Relaxed point defects in HfTi2O6 (C2/m)

Each is one defect in a periodic cell, named by the atoms that it adds and removes. Nearby atoms may have rearranged, and its site needn't be the most stable one. Unless it was free, the lattice is the bulk crystal's, which may come from another functional.

One interstitial Ti atom (Hf8O48Ti17, charge +3, atomic moments summing to 0.9 μB), loosely relaxed in r2SCAN:
73
Lattice="3.19 -7.2464 -5.8089 -3.19 -7.2464 5.8089 -9.8204 0 -0.0013" pbc="T T T"
Hf -6.371 -7.149 -5.634
O -0.626 -7.587 -5.216
O 1.939 -7.551 -4.244
O -2.821 -9.057 -4.128
O -2.916 -5.553 -4.005
O -0.296 -5.455 -3.892
O -5.294 -7.258 -3.67
Ti -4.618 -9.055 -3.643
Ti -4.717 -5.341 -3.595
Ti 0.254 -7.18 -3.443
O -0.123 -9.047 -3.277
O -6.525 -5.461 -2.621
O -1.553 -3.66 -2.591
Ti -6.836 -10.897 -2.155
Ti -1.936 -9.05 -2.228
Ti -6.939 -3.683 -2.206
O -1.386 -10.934 -2.115
O -6.22 -9.056 -2.072
Ti -6.828 -7.211 -2.145
O -1.378 -7.162 -2.13
Ti -2.109 -5.35 -2.137
O -3.722 -9.041 -1.811
O -8.638 -10.958 -1.706
O -8.642 -7.149 -1.721
O -8.724 -3.783 -1.726
O -3.848 -5.424 -1.614
O -3.55 -1.832 -1.435
O -1.009 -1.894 -0.622
O -1.109 -12.844 -0.512
O -5.983 -11.07 -0.55
O -1.175 -9.044 -0.537
O -5.991 -7.043 -0.544
O -1.124 -5.255 -0.513
O -6.053 -3.811 -0.546
Hf -5.316 -1.814 -0.277
Hf -0.247 -10.925 -0.175
Hf -5.029 -9.059 -0.192
Hf -0.249 -7.166 -0.173
Hf -4.79 -12.695 0.212
Hf -4.784 -5.42 0.231
Hf -9.566 -3.684 0.169
O -8.544 -1.8 0.415
O -3.821 -10.663 0.51
O -8.783 -9.055 0.475
O -3.833 -7.442 0.525
Ti -2.522 -1.859 0.534
O -8.735 -12.508 0.555
O -8.745 -5.606 0.555
O -3.844 -3.326 0.591
O -6.074 -9.056 1.632
O -1.229 -3.326 1.605
O -1.121 -10.814 1.683
O -1.127 -7.287 1.688
O -6.106 -5.332 1.806
Ti -7.91 -9.057 2.012
O -3.513 -5.424 1.966
Ti -2.937 -10.823 2.138
O -8.47 -3.603 2.133
Ti -2.943 -7.292 2.154
Ti -7.91 -5.525 2.207
Ti -2.944 -3.676 2.377
O -8.251 -10.808 2.552
O -3.275 -9.06 2.559
O -8.251 -7.307 2.553
O -9.705 -5.405 3.197
O -4.739 -7.238 3.277
Ti -5.146 -9.075 3.426
Ti -10.124 -7.183 3.598
O -9.598 -9.057 3.718
Ti -5.279 -5.523 3.667
O -11.908 -7.095 4.093
O -7.021 -5.445 4.193
O -9.222 -7.058 5.259

O in place of one Hf atom (Hf7O49Ti16, charge +2), loosely relaxed in r2SCAN:
72
Lattice="3.19 -7.2464 -5.8089 -3.19 -7.2464 5.8089 -9.8204 0 -0.0013" pbc="T T T"
O -0.639 -7.068 -5.288
O -2.85 -5.354 -4.147
O -2.943 -9.209 -4.025
O 2.029 -6.998 -3.964
O -0.284 -9.1 -3.807
Ti -4.834 -9.012 -3.803
Ti 0.266 -7.197 -3.658
O -5.104 -7.189 -3.483
Ti -4.477 -5.486 -3.376
O -0.198 -5.402 -3.255
O -6.496 -9.071 -2.667
O -1.618 -7.305 -2.608
O -1.512 -3.551 -2.271
Ti -6.849 -10.827 -2.159
Ti -2.178 -9.042 -2.215
Ti -6.938 -7.309 -2.224
Ti -6.849 -3.639 -2.159
Ti -1.794 -5.582 -2.116
O -1.503 -10.834 -1.964
O -6.269 -5.484 -1.993
O -8.668 -10.764 -1.774
O -8.659 -3.663 -1.797
O -8.719 -7.404 -1.698
O -3.661 -5.487 -1.674
O -3.85 -9.041 -1.61
O -1.267 -2.838 -1.013
O -5.997 -10.67 -0.563
O -1.141 -8.738 -0.571
O -0.882 -5.579 -0.562
O -0.875 -12.649 -0.455
O -6.028 -7.483 -0.531
O -6.022 -3.451 -0.539
Hf -0.215 -10.474 -0.254
Hf -5.075 -12.699 -0.166
Hf -5.106 -5.519 -0.183
O -9.718 -13.369 0.076
Hf -9.481 -3.803 0.133
Hf -4.747 -9.004 0.22
Hf -9.571 -7.224 0.194
Hf -4.777 -1.839 0.259
O -8.727 -1.97 0.41
O -8.802 -12.501 0.49
O -8.715 -9.135 0.524
O -8.392 -5.501 0.459
O -3.847 -11.057 0.553
O -3.906 -7.048 0.634
O -3.88 -3.855 0.561
O -1.114 -10.912 1.561
O -1.106 -3.788 1.616
O -1.142 -7.112 1.721
O -5.983 -5.4 1.746
O -6.138 -9.095 1.788
Ti -2.868 -10.888 2.122
O -3.512 -9.052 2.069
Ti -2.834 -3.658 2.081
Ti -7.984 -9.143 2.245
O -8.429 -7.245 2.189
O -8.433 -3.717 2.235
Ti -2.883 -7.213 2.26
Ti -7.811 -5.465 2.319
O -8.331 -10.97 2.42
O -3.359 -5.395 2.612
O -9.696 -9.084 3.235
Ti -5.133 -5.438 3.428
Ti -5.362 -8.934 3.507
O -4.716 -7.251 3.569
Ti -10.125 -7.313 3.699
O -9.438 -5.463 3.764
O -11.874 -7.327 4.028
O -6.885 -5.457 4.071
O -7.061 -8.992 4.151
O -9.215 -7.443 5.328

O in place of one Hf atom (Hf7O49Ti16, charge +4), loosely relaxed in r2SCAN:
72
Lattice="3.19 -7.2464 -5.8089 -3.19 -7.2464 5.8089 -9.8204 0 -0.0013" pbc="T T T"
O -0.529 -6.21 -4.742
O 1.972 -7.18 -4.5
O -2.873 -9.266 -4.125
O -2.84 -5.312 -4.028
Ti -4.772 -9.141 -3.867
O -0.246 -9.047 -3.623
O -5.018 -7.3 -3.555
Ti 0.415 -7.367 -3.511
Ti -4.599 -5.574 -3.476
O -0.252 -5.462 -3.509
O -6.528 -9.04 -2.759
O -6.482 -5.533 -2.697
Ti -2.124 -9.095 -2.311
O -1.427 -7.284 -2.305
O -1.472 -3.588 -2.315
Ti -6.894 -10.796 -2.201
Ti -2.032 -5.531 -2.178
Ti -6.981 -3.805 -2.239
O -1.408 -10.883 -2.067
Ti -6.709 -7.302 -2.144
O -8.69 -10.8 -1.753
O -8.592 -7.294 -1.793
O -8.751 -3.942 -1.818
O -3.828 -9.101 -1.738
O -3.826 -5.479 -1.694
O -1.191 -2.857 -1.071
O -6.002 -10.554 -0.596
O -5.872 -7.29 -0.565
O -1.078 -5.436 -0.585
O -6.096 -4.01 -0.587
O -1.285 -8.957 -0.523
O -1.104 -12.621 -0.274
Hf -5.186 -12.451 -0.162
Hf -0.214 -10.615 -0.193
Hf -5.244 -2.173 -0.221
Hf -0.181 -7.251 -0.148
Hf -4.63 -8.982 0.173
Hf -9.546 -3.918 0.189
O -0.443 -13.783 0.326
Hf -4.704 -5.525 0.278
O -8.538 -2.144 0.296
O -3.617 -7.22 0.527
O -3.905 -3.647 0.536
O -3.853 -10.893 0.581
O -8.832 -8.929 0.568
O -8.67 -5.728 0.603
O -8.463 -11.565 0.973
O -1.129 -10.656 1.714
O -6.085 -8.957 1.732
O -1.183 -3.759 1.655
O -1.012 -7.217 1.766
O -6.044 -5.521 1.846
Ti -7.905 -8.955 2.144
Ti -2.885 -10.752 2.167
O -3.493 -8.992 2.216
O -8.485 -3.758 2.22
Ti -2.908 -3.63 2.164
O -8.352 -10.884 2.27
Ti -7.834 -5.516 2.305
O -3.527 -5.442 2.274
Ti -2.744 -7.21 2.375
O -8.297 -7.273 2.663
Ti -5.303 -8.92 3.509
O -9.52 -9.209 3.724
O -4.668 -7.245 3.691
Ti -5.179 -5.475 3.672
Ti -10.017 -7.291 3.817
O -9.531 -5.404 3.823
O -11.784 -7.21 4.069
O -6.963 -9.107 4.172
O -6.933 -5.378 4.174
O -8.982 -7.319 5.427

O in place of one Hf atom (Hf7O49Ti16, charge -2), loosely relaxed in r2SCAN:
72
Lattice="3.19 -7.2464 -5.8089 -3.19 -7.2464 5.8089 -9.8204 0 -0.0013" pbc="T T T"
O -0.644 -7.09 -5.295
O -2.813 -5.413 -4.189
O -2.922 -9.164 -4.075
O 2.038 -7.055 -3.931
Ti -4.823 -9.124 -3.793
O -0.233 -9.089 -3.828
Ti 0.296 -7.213 -3.665
Ti -4.565 -5.526 -3.649
O -5.073 -7.251 -3.455
O -0.141 -5.433 -3.292
O -6.54 -9.082 -2.668
O -1.585 -7.286 -2.635
Ti -1.902 -5.502 -2.26
O -1.378 -3.635 -2.253
Ti -6.834 -10.828 -2.151
O -1.414 -10.736 -2.196
Ti -2.157 -8.988 -2.217
Ti -6.982 -7.309 -2.234
Ti -6.867 -3.62 -2.221
O -6.343 -5.478 -2.038
O -8.663 -10.712 -1.752
O -3.72 -5.445 -1.802
O -8.663 -3.616 -1.793
O -3.825 -9.003 -1.579
O -8.732 -7.351 -1.6
O -1.095 -5.648 -0.59
O -5.943 -3.464 -0.611
O -6.015 -10.645 -0.525
O -1.177 -8.812 -0.545
O -5.991 -7.456 -0.546
O -1.254 -12.436 -0.435
O -1.469 -2.059 -0.382
Hf -0.285 -10.644 -0.284
Hf -5.118 -5.453 -0.251
O -8.93 -13.991 -0.162
Hf -5.021 -12.71 -0.208
Hf -0.233 -3.688 -0.223
Hf -4.792 -9.037 0.23
Hf -4.689 -1.86 0.241
O -8.519 -12.652 0.282
Hf -9.676 -7.216 0.254
O -3.837 -11.057 0.521
O -8.723 -2.318 0.491
O -8.805 -9.149 0.56
O -3.852 -7.014 0.591
O -8.753 -5.323 0.574
O -3.826 -3.86 0.555
O -1.125 -10.833 1.648
O -6.034 -5.374 1.598
O -1.098 -3.881 1.699
O -6.125 -9.134 1.793
O -1.219 -7.176 1.856
O -3.511 -9.063 2.041
Ti -2.902 -10.908 2.137
Ti -7.915 -9.163 2.199
O -8.437 -7.232 2.161
Ti -3.052 -7.175 2.211
Ti -7.748 -5.38 2.176
Ti -2.86 -3.667 2.152
O -8.343 -10.986 2.36
O -3.378 -5.395 2.641
O -8.193 -3.665 2.661
O -9.676 -9.071 3.256
O -4.662 -7.303 3.456
Ti -9.976 -7.283 3.66
Ti -5.248 -9.058 3.764
O -9.439 -5.453 3.817
Ti -5.052 -5.449 3.769
O -6.895 -5.589 4.032
O -7.075 -9.043 4.127
O -11.767 -6.988 4.247
O -9.165 -7.471 5.284

O in place of one Hf atom (Hf7O49Ti16, charge -4), loosely relaxed in r2SCAN:
72
Lattice="3.19 -7.2464 -5.8089 -3.19 -7.2464 5.8089 -9.8204 0 -0.0013" pbc="T T T"
O -0.7 -7.08 -5.245
O -2.843 -5.386 -4.185
O -2.931 -9.129 -4.021
O 2.009 -7.058 -3.956
Ti -4.82 -9.078 -3.753
O -0.269 -9.08 -3.775
Ti -4.662 -5.398 -3.753
Ti 0.269 -7.195 -3.623
O -5.12 -7.208 -3.533
O -0.143 -5.426 -3.271
O -6.526 -9.058 -2.646
O -1.595 -7.273 -2.596
Ti -6.952 -7.269 -2.291
Ti -1.943 -5.489 -2.253
O -1.385 -3.602 -2.253
O -1.428 -10.765 -2.174
Ti -6.829 -10.827 -2.14
Ti -2.104 -8.998 -2.149
Ti -6.845 -3.579 -2.138
O -6.337 -5.452 -2.025
O -8.66 -10.69 -1.789
O -8.668 -3.625 -1.78
O -3.698 -5.487 -1.725
O -8.703 -7.335 -1.614
O -3.792 -8.993 -1.537
O -5.999 -7.444 -0.552
O -1.054 -5.624 -0.61
O -6.011 -10.633 -0.519
O -1.087 -8.828 -0.54
O -6.008 -3.435 -0.515
O -1.232 -12.512 -0.447
O -1.476 -2.077 -0.325
Hf -5.078 -12.716 -0.205
Hf -0.18 -10.77 -0.21
Hf -5.08 -5.498 -0.214
Hf -0.22 -3.688 -0.219
Hf -4.777 -8.989 0.259
Hf -9.627 -7.225 0.25
Hf -4.731 -1.831 0.289
O -3.843 -11.111 0.526
O -3.841 -3.804 0.54
O -8.606 -12.109 0.553
O -8.741 -9.162 0.602
O -8.727 -5.312 0.577
O -8.72 -2.33 0.551
O -3.896 -7.024 0.666
O -6.051 -5.376 1.623
O -1.108 -10.843 1.672
O -1.103 -3.892 1.7
O -1.187 -7.094 1.758
O -6.088 -9.11 1.851
O -3.454 -9.078 1.911
Ti -2.893 -10.903 2.123
O -8.46 -7.203 2.194
Ti -7.766 -5.372 2.204
Ti -2.871 -3.679 2.153
Ti -7.901 -9.126 2.25
Ti -2.957 -7.221 2.336
O -3.438 -5.38 2.57
O -8.191 -10.882 2.712
O -8.191 -3.657 2.696
O -9.644 -9.065 3.238
O -4.671 -7.324 3.476
Ti -10.127 -7.311 3.664
Ti -5.281 -9.047 3.832
Ti -5.065 -5.464 3.758
O -9.501 -5.445 3.831
O -11.9 -8.156 3.974
O -6.912 -5.601 4.056
O -7.073 -8.931 4.208
O -11.901 -6.712 4.211
O -9.232 -7.462 5.283

O in place of one Hf atom (Hf7O49Ti16, charge +1, atomic moments summing to 0.9 μB), loosely relaxed in r2SCAN:
72
Lattice="3.19 -7.2464 -5.8089 -3.19 -7.2464 5.8089 -9.8204 0 -0.0013" pbc="T T T"
O -0.667 -7.078 -5.276
O -2.844 -5.34 -4.143
O -2.952 -9.21 -4.023
O 1.99 -7.074 -3.971
O -0.313 -9.104 -3.787
Ti -4.84 -9.012 -3.806
Ti 0.261 -7.211 -3.635
O -5.104 -7.186 -3.518
Ti -4.49 -5.474 -3.416
O -0.205 -5.411 -3.249
O -6.484 -9.07 -2.66
O -1.644 -7.296 -2.589
Ti -6.966 -7.3 -2.264
O -1.519 -3.551 -2.272
Ti -6.848 -10.828 -2.153
Ti -2.169 -9.045 -2.21
Ti -6.85 -3.631 -2.159
Ti -1.81 -5.576 -2.11
O -1.489 -10.831 -1.981
O -6.289 -5.487 -2.02
O -8.665 -10.733 -1.787
O -8.657 -3.662 -1.786
O -8.734 -7.407 -1.687
O -3.679 -5.491 -1.688
O -3.85 -9.052 -1.615
O -1.269 -2.839 -1.01
O -6.004 -10.664 -0.559
O -1.135 -8.75 -0.567
O -0.881 -5.578 -0.565
O -6.031 -7.481 -0.546
O -6.036 -3.458 -0.536
O -0.878 -12.617 -0.444
Hf -0.216 -10.503 -0.254
Hf -5.076 -12.737 -0.164
Hf -5.125 -5.532 -0.192
O -9.649 -13.333 0.053
Hf -9.479 -3.816 0.139
Hf -4.753 -8.995 0.214
Hf -9.553 -7.228 0.203
Hf -4.778 -1.819 0.266
O -8.735 -1.978 0.412
O -8.76 -12.401 0.488
O -8.724 -9.149 0.537
O -8.387 -5.501 0.456
O -3.842 -11.069 0.553
O -3.914 -7.047 0.621
O -3.887 -3.851 0.555
O -1.12 -10.874 1.589
O -1.116 -3.787 1.609
O -1.132 -7.086 1.707
O -6.137 -9.084 1.789
O -5.966 -5.406 1.762
Ti -2.873 -10.892 2.121
O -3.52 -9.054 2.055
Ti -2.851 -3.667 2.075
O -8.417 -7.239 2.187
O -8.434 -3.718 2.234
Ti -7.979 -9.14 2.252
Ti -2.868 -7.224 2.26
Ti -7.795 -5.462 2.322
O -8.296 -10.944 2.475
O -3.35 -5.409 2.61
O -9.679 -9.077 3.24
Ti -5.357 -8.932 3.504
Ti -5.102 -5.445 3.47
O -4.698 -7.259 3.591
Ti -10.135 -7.312 3.685
O -9.438 -5.462 3.769
O -11.864 -7.418 3.987
O -6.876 -5.46 4.074
O -7.048 -8.974 4.159
O -9.223 -7.449 5.329

O in place of one Hf atom (Hf7O49Ti16, charge +5, atomic moments summing to 0.9 μB), loosely relaxed in r2SCAN:
72
Lattice="3.19 -7.2464 -5.8089 -3.19 -7.2464 5.8089 -9.8204 0 -0.0013" pbc="T T T"
O -0.443 -6.136 -4.795
O 2.014 -7.177 -4.646
O -2.847 -5.269 -4.042
Ti -4.805 -9.142 -3.892
O -0.202 -9.07 -3.799
O -5.027 -7.304 -3.573
Ti -4.593 -5.582 -3.48
O -0.217 -5.425 -3.535
Ti 0.19 -7.383 -3.447
O -6.564 -9.04 -2.798
O -1.591 -7.302 -2.684
O -6.53 -5.558 -2.734
Ti -2.19 -9.104 -2.314
Ti -6.969 -3.808 -2.252
O -1.491 -3.619 -2.315
Ti -6.89 -10.792 -2.197
Ti -2.032 -5.553 -2.188
Ti -6.738 -7.315 -2.139
O -1.425 -10.86 -2.036
O -8.634 -7.322 -1.856
O -8.698 -10.772 -1.785
O -8.744 -3.92 -1.836
O -3.853 -9.075 -1.705
O -3.823 -5.525 -1.699
O -1.244 -2.938 -1.04
O -1.142 -8.793 -0.667
O -0.992 -5.595 -0.672
O -6.024 -10.535 -0.591
O -5.916 -7.294 -0.555
O -6.09 -4.031 -0.608
O -1.126 -12.567 -0.242
Hf -0.193 -10.519 -0.216
Hf -5.215 -2.207 -0.185
Hf -5.18 -12.426 -0.138
Hf -9.798 -7.256 0.078
Hf -4.673 -8.973 0.202
Hf -9.54 -3.938 0.154
Hf -4.725 -5.56 0.261
O -8.582 -2.155 0.278
O -0.452 -13.676 0.394
O -3.892 -3.716 0.512
O -3.859 -10.843 0.587
O -8.757 -8.986 0.611
O -3.651 -7.239 0.584
O -8.56 -5.674 0.587
O -8.508 -11.586 0.973
O -1.173 -3.851 1.629
O -1.13 -10.584 1.683
O -6.099 -2.108 1.688
O -6.073 -8.94 1.791
O -1.016 -7.227 1.824
O -6.032 -5.515 1.87
Ti -2.882 -3.663 2.139
Ti -2.872 -10.726 2.168
O -8.496 -3.752 2.239
O -8.379 -10.91 2.265
Ti -7.867 -8.984 2.261
O -3.502 -8.977 2.319
O -3.526 -5.445 2.329
Ti -2.745 -7.204 2.44
Ti -7.824 -5.488 2.372
O -8.331 -7.266 2.62
Ti -5.259 -8.915 3.559
Ti -5.178 -5.453 3.637
O -9.495 -9.213 3.753
O -4.675 -7.227 3.791
O -9.514 -5.402 3.844
Ti -10.001 -7.296 3.87
O -11.778 -7.2 4.126
O -6.959 -9.127 4.171
O -6.931 -5.353 4.173
O -8.955 -7.326 5.451

O in place of one Hf atom (Hf7O49Ti16, charge +3, atomic moments summing to 0.9 μB), loosely relaxed in r2SCAN:
72
Lattice="3.19 -7.2464 -5.8089 -3.19 -7.2464 5.8089 -9.8204 0 -0.0013" pbc="T T T"
O 2.751 -7.324 -5.365
O -0.448 -6.172 -4.756
O 1.973 -7.468 -4.333
O -2.924 -9.257 -4.169
O -2.845 -5.309 -4.042
Ti -4.792 -9.15 -3.857
O -0.322 -9.009 -3.785
O -5.007 -7.305 -3.523
Ti -4.614 -5.578 -3.49
O -0.217 -5.439 -3.511
Ti 0.346 -7.375 -3.446
O -6.492 -9.053 -2.701
O -6.521 -5.535 -2.727
Ti -2.155 -9.061 -2.364
O -1.494 -7.261 -2.416
O -1.392 -10.777 -2.311
O -1.468 -3.583 -2.317
Ti -6.91 -10.804 -2.196
Ti -2.044 -5.513 -2.189
Ti -6.974 -3.793 -2.245
Ti -6.752 -7.305 -2.139
O -8.706 -10.714 -1.775
O -8.743 -3.933 -1.809
O -3.837 -9.115 -1.736
O -8.631 -7.325 -1.74
O -3.833 -5.479 -1.714
O -1.186 -2.862 -1.075
O -6.006 -10.557 -0.585
O -1.287 -8.923 -0.575
O -5.871 -7.28 -0.574
O -1.088 -5.457 -0.591
O -6.076 -3.996 -0.608
O -1.143 -12.38 -0.407
Hf -5.157 -12.442 -0.158
Hf -0.244 -10.613 -0.235
Hf -5.2 -2.162 -0.218
Hf -0.172 -7.249 -0.063
Hf -4.638 -8.982 0.172
Hf -9.566 -3.938 0.204
Hf -4.703 -5.542 0.273
O -8.583 -2.158 0.311
O -3.611 -7.227 0.544
O -3.872 -3.675 0.483
O -3.851 -10.869 0.593
O -8.822 -8.892 0.611
O -8.67 -5.729 0.618
O -8.491 -11.555 0.971
O -1.117 -10.59 1.723
O -6.079 -8.948 1.734
O -1.181 -3.742 1.668
O -1.016 -7.209 1.811
O -6.04 -5.5 1.784
Ti -2.944 -3.593 2.134
Ti -2.865 -10.736 2.171
O -3.481 -8.982 2.244
Ti -7.895 -8.941 2.175
O -8.486 -3.773 2.236
O -8.356 -10.881 2.261
Ti -7.752 -5.505 2.315
O -3.487 -5.42 2.289
Ti -2.767 -7.189 2.431
O -8.276 -7.246 2.684
Ti -5.267 -8.889 3.505
O -4.659 -7.213 3.619
O -9.494 -9.197 3.73
Ti -10.008 -7.283 3.827
Ti -5.095 -5.392 3.819
O -9.574 -5.399 3.883
O -11.779 -7.232 4.108
O -6.929 -9.084 4.177
O -6.929 -5.329 4.167
O -8.947 -7.314 5.424

O in place of one Hf atom (Hf7O49Ti16, charge -1, atomic moments summing to 0.9 μB), loosely relaxed in r2SCAN:
72
Lattice="3.19 -7.2464 -5.8089 -3.19 -7.2464 5.8089 -9.8204 0 -0.0013" pbc="T T T"
O -0.651 -7.097 -5.297
O -2.83 -5.398 -4.176
O -2.939 -9.148 -4.081
O 2.03 -7.052 -3.933
Ti -4.832 -9.126 -3.756
O -0.259 -9.088 -3.795
Ti 0.288 -7.213 -3.67
O -5.11 -7.249 -3.458
Ti -4.527 -5.534 -3.502
O -0.153 -5.423 -3.296
O -6.552 -9.084 -2.632
O -1.596 -7.257 -2.635
Ti -1.855 -5.475 -2.257
O -1.368 -3.596 -2.264
O -1.451 -10.721 -2.153
Ti -2.176 -8.963 -2.248
Ti -6.986 -7.306 -2.225
Ti -6.892 -3.636 -2.235
Ti -6.856 -10.839 -2.139
O -6.329 -5.474 -2.032
O -3.711 -5.415 -1.785
O -8.666 -3.594 -1.788
O -8.675 -10.734 -1.694
O -3.845 -8.976 -1.601
O -8.744 -7.325 -1.611
O -1.226 -8.727 -0.551
O -1.091 -5.608 -0.578
O -5.95 -3.454 -0.626
O -6.02 -10.666 -0.514
O -6.006 -7.456 -0.528
O -1.084 -12.444 -0.42
O -1.5 -2.04 -0.367
Hf -0.344 -10.509 -0.271
O -8.873 -14.1 -0.222
Hf -5.035 -12.72 -0.218
Hf -5.152 -5.433 -0.224
Hf -0.238 -3.642 -0.207
O -8.216 -12.996 0.107
Hf -4.81 -9.046 0.214
Hf -9.673 -7.154 0.248
Hf -4.694 -1.864 0.242
O -3.838 -11.073 0.504
O -8.825 -9.086 0.534
O -8.739 -2.278 0.512
O -3.858 -6.968 0.565
O -8.746 -5.298 0.598
O -3.844 -3.868 0.585
O -1.164 -10.803 1.64
O -6.027 -5.364 1.618
O -1.109 -3.859 1.726
O -6.134 -9.151 1.792
O -1.22 -7.153 1.871
O -3.521 -9.043 1.983
Ti -2.939 -10.882 2.129
O -8.409 -11.035 2.204
Ti -7.922 -9.193 2.168
O -8.42 -7.237 2.178
Ti -3.075 -7.172 2.166
Ti -7.737 -5.374 2.207
Ti -2.874 -3.662 2.177
O -3.347 -5.402 2.697
O -8.201 -3.661 2.675
O -9.65 -9.096 3.229
O -4.661 -7.3 3.453
Ti -9.908 -7.305 3.585
Ti -5.274 -9.045 3.769
O -9.437 -5.463 3.789
Ti -5.008 -5.443 3.826
O -7.101 -9.081 4.111
O -6.867 -5.574 4.062
O -11.777 -7.243 4.285
O -9.155 -7.482 5.246

O in place of one Hf atom (Hf7O49Ti16, charge -3, atomic moments summing to 0.9 μB), loosely relaxed in r2SCAN:
72
Lattice="3.19 -7.2464 -5.8089 -3.19 -7.2464 5.8089 -9.8204 0 -0.0013" pbc="T T T"
O -0.66 -7.077 -5.289
O -2.952 -9.144 -4.075
O -2.758 -5.368 -4.131
O 2.043 -7.065 -3.958
O -0.249 -9.105 -3.851
Ti -4.847 -9.141 -3.769
Ti 0.303 -7.229 -3.673
Ti -4.53 -5.531 -3.566
O -5.11 -7.257 -3.437
O -0.107 -5.448 -3.28
O -6.563 -9.103 -2.653
O -1.574 -7.289 -2.644
Ti -6.955 -7.314 -2.258
Ti -1.866 -5.5 -2.269
O -1.36 -3.628 -2.257
Ti -6.858 -10.874 -2.158
O -1.456 -10.746 -2.235
Ti -2.172 -8.985 -2.245
Ti -6.838 -3.612 -2.169
O -6.329 -5.487 -1.998
O -3.692 -5.527 -1.77
O -8.649 -3.6 -1.799
O -8.689 -10.773 -1.739
O -3.84 -9.012 -1.593
O -8.723 -7.38 -1.648
O -1.197 -8.782 -0.576
O -1.046 -5.637 -0.61
O -5.971 -3.435 -0.567
O -1.272 -12.476 -0.497
O -6.022 -10.719 -0.542
O -6.028 -7.499 -0.539
O -1.482 -2.058 -0.379
Hf -5.099 -12.766 -0.252
Hf -0.366 -10.622 -0.326
Hf -5.103 -5.533 -0.207
Hf -0.23 -3.669 -0.249
O -7.934 -12.95 0.145
Hf -9.613 -7.207 0.225
Hf -4.726 -1.816 0.227
Hf -4.765 -9.029 0.251
O -3.834 -11.084 0.509
O -8.822 -9.209 0.543
O -8.722 -5.297 0.541
O -3.839 -3.901 0.544
O -8.743 -2.288 0.504
O -3.908 -7.053 0.61
O -8.959 -12.289 0.682
O -1.118 -10.855 1.625
O -6.043 -5.38 1.617
O -1.181 -7.11 1.73
O -1.12 -3.88 1.683
O -6.112 -9.185 1.788
O -3.484 -9.083 1.99
Ti -2.894 -10.922 2.108
O -8.388 -7.251 2.059
Ti -2.888 -3.701 2.125
Ti -7.917 -9.16 2.175
Ti -7.782 -5.413 2.175
Ti -2.96 -7.24 2.297
O -8.233 -10.955 2.557
O -3.36 -5.44 2.652
O -8.227 -3.682 2.651
O -9.668 -9.076 3.209
O -4.74 -7.327 3.416
Ti -10.18 -7.347 3.636
O -9.512 -5.509 3.725
Ti -5.084 -5.489 3.709
Ti -5.275 -9.066 3.765
O -11.894 -7.523 4.009
O -6.937 -5.592 4.03
O -7.085 -9.003 4.14
O -9.186 -7.472 5.268

O in place of one Ti atom (Hf8O49Ti15, charge -2), loosely relaxed in r2SCAN:
72
Lattice="3.19 -7.2464 -5.8089 -3.19 -7.2464 5.8089 -9.8204 0 -0.0013" pbc="T T T"
Hf -6.46 -7.226 -5.567
O -0.578 -7.283 -5.248
O 1.986 -7.241 -4.162
O -2.879 -9.205 -4.06
O -2.898 -5.297 -4.143
O -5.068 -7.226 -3.961
Ti -4.681 -9.046 -3.677
O -0.306 -9.124 -3.634
Ti -4.69 -5.41 -3.615
O -0.326 -5.433 -3.614
Ti 0.372 -7.276 -3.439
O -1.705 -7.255 -2.618
O -6.34 -8.971 -2.442
Ti -1.957 -5.486 -2.214
Ti -6.764 -3.634 -2.19
Ti -6.774 -10.879 -2.057
Ti -2.039 -9.005 -2.146
O -6.202 -5.412 -2.065
O -1.371 -3.604 -2.149
O -1.461 -10.857 -2.039
O -8.636 -10.77 -1.764
O -8.634 -3.631 -1.809
O 0.728 -7.178 -1.671
O -3.722 -5.494 -1.739
O -3.786 -8.979 -1.649
O -6.859 -7.932 -1.61
O -1.1 -12.859 -0.582
O -5.881 -7.568 -0.591
O -1.124 -5.551 -0.564
O -1.082 -1.658 -0.596
O -5.924 -10.768 -0.494
O -1.162 -8.88 -0.509
O -5.981 -3.425 -0.542
Hf -0.223 -10.862 -0.257
Hf -5.135 -5.422 -0.268
Hf -0.203 -3.602 -0.262
Hf -4.692 -12.81 0.192
Hf -4.645 -9.139 0.246
Hf -9.674 -7.207 0.203
Hf -4.679 -1.866 0.257
O -3.643 -10.97 0.448
O -8.792 -9.227 0.516
O -8.762 -5.195 0.529
O -3.811 -3.794 0.533
O -8.766 -2.039 0.539
O -8.81 -12.449 0.563
O -3.947 -7.081 0.586
O -1.089 -10.939 1.646
O -6.084 -5.338 1.634
O -1.123 -3.601 1.597
O -6.078 -9.177 1.748
O -1.235 -7.171 1.736
O -8.374 -7.204 1.984
Ti -7.921 -9.076 2.123
O -3.466 -9.097 2.073
Ti -2.827 -10.906 2.196
Ti -3.002 -7.179 2.197
Ti -7.88 -5.347 2.164
Ti -2.827 -3.661 2.165
O -8.25 -10.851 2.531
O -3.363 -5.399 2.567
O -8.292 -3.579 2.609
O -4.803 -7.271 3.234
O -9.639 -9.001 3.251
O -9.647 -5.447 3.403
Ti -5.253 -9.028 3.628
Ti -5.188 -5.479 3.613
Ti -10.119 -7.262 3.698
O -6.993 -5.543 4.083
O -6.997 -9.013 4.156
O -11.906 -7.322 4.16
O -9.165 -7.277 5.276
